Relaxed surfaces of CoFe3Sc2 (P63/mmc)

Miller indices refer to the conventional cell with roughly a = 5.0 Å, c = 8.0 Å. A slab's termination, or an adsorbate's site, needn't be the most stable one. Unless it was free, the lattice is the bulk crystal's, which may come from another functional.

A (10-10) slab (6 Co, 18 Fe and 12 Sc atoms, net moment 44.7 μB), relaxed in r2SCAN:
36
Lattice="4.9968 0 0 0 8.067 0 0 0 26.4478" pbc="T T F"
Sc 0 4.467 7.407
Sc 0 7.634 7.407
Fe 2.498 6.05 7.564
Fe 1.224 2.017 8.26
Fe 3.773 2.017 8.26
Co 2.498 0.016 8.88
Co 2.498 4.018 8.88
Fe 1.224 6.05 9.575
Fe 3.773 6.05 9.575
Sc 0 0.492 10.325
Sc 0 3.542 10.325
Fe 2.498 2.017 10.361
Sc 2.498 4.534 11.78
Fe 0 6.05 11.756
Sc 2.498 7.566 11.78
Fe 1.251 2.017 12.52
Fe 3.746 2.017 12.52
Co 0 0 13.224
Co 0 4.034 13.224
Fe 1.251 6.05 13.927
Fe 3.746 6.05 13.927
Sc 2.498 0.501 14.668
Fe 0 2.017 14.692
Sc 2.498 3.533 14.668
Sc 0 4.525 16.123
Fe 2.498 6.05 16.087
Sc 0 7.575 16.123
Fe 1.224 2.017 16.873
Fe 3.773 2.017 16.873
Co 2.498 4.049 17.568
Co 2.498 8.051 17.568
Fe 1.224 6.05 18.188
Fe 3.773 6.05 18.188
Fe 2.498 2.017 18.883
Sc 0 0.433 19.04
Sc 0 3.6 19.04

A (0001) slab (8 Co, 24 Fe and 16 Sc atoms, net moment 57.9 μB), relaxed in r2SCAN:
48
Lattice="4.9968 0 0 0 8.6547 0 0 0 31.034" pbc="T T F"
Co 0 8.65 7.658
Sc 2.498 1.473 7.966
Sc 0 5.744 7.986
Fe 0 1.472 9.459
Fe 1.234 3.618 9.48
Fe 3.763 3.618 9.48
Fe 2.498 5.781 9.459
Fe 1.259 7.916 9.468
Fe 3.738 7.916 9.468
Sc 2.498 1.452 10.984
Sc 0 5.759 10.982
Co 0 0.002 11.492
Co 2.498 4.326 11.47
Sc 0 2.882 11.99
Sc 2.498 7.212 11.982
Fe 1.256 0.725 13.498
Fe 3.741 0.725 13.498
Fe 2.498 2.882 13.501
Fe 1.246 5.052 13.501
Fe 3.751 5.052 13.501
Fe 0 7.204 13.497
Sc 0 2.885 15.018
Sc 2.498 7.211 15.015
Co 0 0.001 15.517
Co 2.498 4.327 15.517
Sc 2.498 1.442 16.016
Sc 0 5.771 16.019
Fe 0 1.446 17.533
Fe 1.243 3.602 17.536
Fe 3.754 3.602 17.536
Fe 2.498 5.778 17.537
Fe 1.252 7.93 17.533
Fe 3.744 7.93 17.533
Sc 2.498 1.445 19.044
Sc 0 5.77 19.052
Co 2.498 4.325 19.542
Co 0 0.001 19.564
Sc 0 2.875 20.05
Sc 2.498 7.223 20.052
Fe 1.264 0.709 21.554
Fe 3.732 0.709 21.554
Fe 2.498 2.855 21.575
Fe 1.24 5.067 21.566
Fe 3.757 5.067 21.566
Fe 0 7.201 21.575
Sc 2.498 7.238 23.048
Sc 0 2.854 23.068
Co 2.498 4.332 23.376

A (10-12) slab (8 Co, 24 Fe and 16 Sc atoms, net moment 59.2 μB), relaxed in r2SCAN:
48
Lattice="4.9968 0 0 0 11.8314 0 0 0 26.4501" pbc="T T F"
Sc 0 3.042 7.55
Fe 1.248 0.491 7.958
Fe 3.749 0.491 7.958
Sc 2.498 9.66 8.136
Fe 0 5.917 8.364
Co 2.498 2.357 8.834
Co 0 8.21 8.933
Fe 0 10.699 9.295
Sc 2.498 6.785 9.352
Fe 1.234 4.254 9.753
Fe 3.763 4.254 9.753
Sc 0 1.617 10.178
Sc 2.498 11.699 10.412
Fe 1.27 9.094 10.741
Fe 3.727 9.094 10.741
Sc 0 6.479 11.135
Fe 2.498 2.672 11.273
Co 2.498 5.094 11.73
Co 0 10.989 11.764
Fe 2.498 7.517 12.227
Sc 0 3.692 12.368
Fe 1.253 1.07 12.74
Fe 3.743 1.07 12.74
Sc 2.498 10.282 13.098
Sc 0 8.554 13.352
Fe 1.245 5.934 13.71
Fe 3.752 5.934 13.71
Sc 2.498 3.313 14.082
Fe 0 11.318 14.223
Co 0 1.91 14.72
Co 2.498 7.847 14.686
Fe 0 4.333 15.177
Sc 2.498 0.526 15.315
Fe 1.229 9.742 15.709
Fe 3.768 9.742 15.709
Sc 0 7.137 16.038
Sc 2.498 5.388 16.273
Fe 1.265 2.75 16.697
Fe 3.732 2.75 16.697
Sc 0 0.22 17.098
Fe 2.498 8.137 17.155
Co 2.498 10.626 17.517
Co 0 4.648 17.617
Fe 2.498 1.088 18.086
Sc 0 9.176 18.315
Fe 1.251 6.513 18.492
Fe 3.746 6.513 18.492
Sc 2.498 3.962 18.901

A (10-11) slab (12 Co, 36 Fe and 24 Sc atoms, net moment 89.6 μB), relaxed in r2SCAN:
72
Lattice="9.4892 0 0 -2.6312 9.641 0 0 0 26.3401" pbc="T T F"
Co 3.423 0.943 7.787
Fe 1.169 0.319 7.865
Sc 6.451 4.351 7.914
Sc 5.076 9.175 7.945
Fe -0.301 5.095 7.956
Sc 1.701 3.056 8.414
Sc 0.373 7.869 8.417
Fe 5.187 0.097 9.121
Fe 4.528 2.55 9.114
Fe 3.875 4.953 9.096
Fe 3.211 7.342 9.105
Co 6.862 1.858 9.377
Co 5.523 6.699 9.392
Fe -0.251 1.22 9.621
Fe -0.918 3.618 9.634
Fe -1.59 6.057 9.634
Fe -2.233 8.459 9.627
Sc 2.549 0.695 10.233
Sc 1.216 5.512 10.207
Fe 3.163 3.467 10.931
Sc 5.975 4.223 10.867
Fe 1.849 8.261 10.938
Sc 4.655 9.036 10.879
Co 0.792 2.798 11.238
Co -0.529 7.633 11.242
Fe 7.922 2.152 11.582
Fe 6.613 6.993 11.597
Sc 5.12 1.398 11.685
Sc 3.8 6.216 11.673
Sc 0.376 0.101 12.297
Sc -0.943 4.924 12.29
Fe 2.509 1.982 12.85
Fe 1.846 4.391 12.84
Fe 1.19 6.798 12.847
Fe 0.536 9.208 12.856
Co 4.227 3.747 13.167
Co 2.911 8.56 13.173
Fe 7.26 0.684 13.49
Fe 6.602 3.099 13.484
Fe 5.948 5.509 13.493
Fe 5.292 7.916 13.5
Sc -0.096 2.565 14.043
Sc -1.409 7.383 14.05
Sc 4.649 1.269 14.655
Fe 0.525 5.314 14.743
Sc 3.338 6.091 14.667
Fe 1.847 0.515 14.758
Co 7.667 4.674 15.098
Co 6.346 9.509 15.102
Fe 5.289 4.046 15.402
Fe 3.975 8.84 15.409
Sc 2.483 3.271 15.461
Sc 1.162 8.084 15.473
Sc 7.22 1.971 16.108
Sc 5.922 6.795 16.133
Fe 0.531 1.447 16.72
Fe -0.118 3.848 16.714
Fe -0.762 6.25 16.706
Fe -1.434 8.689 16.706
Co 1.614 5.608 16.948
Co 2.908 0.808 16.963
Fe 5.241 0.116 17.226
Fe 4.582 2.569 17.22
Fe 3.927 4.965 17.235
Fe 3.263 7.354 17.244
Sc 6.765 4.438 17.923
Sc 5.437 9.251 17.926
Sc 2.062 3.132 18.395
Fe 7.439 7.212 18.384
Sc 0.687 7.956 18.426
Fe 8.601 2.348 18.475
Co 6.346 1.724 18.553
